Relaxed structures: Ti3Nb3Au2

In Ti3Nb3Au2, every Nb atom was replaced by Zr, Mo or W. Each began in the structure of Ti3Nb3Au2, and the atoms and the lattice relaxed within its symmetry.

Ti3Nb3Au2 (R32), relaxed in r2SCAN+rVV10:
{"group": "R32", "cell": {"a": 7.237, "c": 8.94}, "sites": [["Au", "6c", 0, 0, 0.2396], ["Nb", "9e", 0, 0.7564, 0.5], ["Ti", "9d", 0, 0.2528, 0]]}

Ti3Zr3Au2 (R32), relaxed in PBEsol:
{"group": "R32", "cell": {"a": 7.425, "c": 9.131}, "sites": [["Au", "6c", 0, 0, 0.2491], ["Ti", "9d", 0, 0.2438, 0], ["Zr", "9e", 0, 0.7449, 0.5]]}

Ti3Zr3Au2 (R32), relaxed in r2SCAN+rVV10:
{"group": "R32", "cell": {"a": 7.47, "c": 9.193}, "sites": [["Au", "6c", 0, 0, 0.2497], ["Ti", "9d", 0, 0.2431, 0], ["Zr", "9e", 0, 0.7445, 0.5]]}

Ti3Mo3Au2 (R32), relaxed in PBEsol:
{"group": "R32", "cell": {"a": 7.051, "c": 8.759}, "sites": [["Au", "6c", 0, 0, 0.2355], ["Mo", "9e", 0, 0.7641, 0.5], ["Ti", "9d", 0, 0.2589, 0]]}

Ti3Mo3Au2 (R32), relaxed in r2SCAN+rVV10:
{"group": "R32", "cell": {"a": 7.077, "c": 8.808}, "sites": [["Au", "6c", 0, 0, 0.2345], ["Mo", "9e", 0, 0.7649, 0.5], ["Ti", "9d", 0, 0.2591, 0]]}

Ti3W3Au2 (R32), relaxed in PBEsol (doubtful: two programs disagree under PBEsol):
{"group": "R32", "cell": {"a": 7.061, "c": 8.792}, "sites": [["Au", "6c", 0, 0, 0.2346], ["Ti", "9d", 0, 0.2588, 0], ["W", "9e", 0, 0.7656, 0.5]]}

Ti3W3Au2 (R32), relaxed in r2SCAN+rVV10:
{"group": "R32", "cell": {"a": 7.079, "c": 8.84}, "sites": [["Au", "6c", 0, 0, 0.2336], ["Ti", "9d", 0, 0.2588, 0], ["W", "9e", 0, 0.7667, 0.5]]}

Ti3Zr3Au2 (R32), held on the lattice of Ti3Nb3Au2, relaxed in r2SCAN:
{"group": "R32", "cell": {"a": 7.261, "c": 8.966}, "sites": [["Au", "6c", 0, 0, 0.2491], ["Ti", "9d", 0, 0.2439, 0], ["Zr", "9e", 0, 0.7452, 0.5]]}

Ti3Zr3Au2 (R32), held on the lattice of Ti3Nb3Au2, relaxed in PBEsol:
{"group": "R32", "cell": {"a": 7.205, "c": 8.89}, "sites": [["Au", "6c", 0, 0, 0.2485], ["Ti", "9d", 0, 0.2445, 0], ["Zr", "9e", 0, 0.7458, 0.5]]}

Ti3Zr3Au2 (R32), held on the lattice of Ti3Nb3Au2, relaxed in r2SCAN+rVV10:
{"group": "R32", "cell": {"a": 7.238, "c": 8.937}, "sites": [["Au", "6c", 0, 0, 0.2491], ["Ti", "9d", 0, 0.244, 0], ["Zr", "9e", 0, 0.7453, 0.5]]}
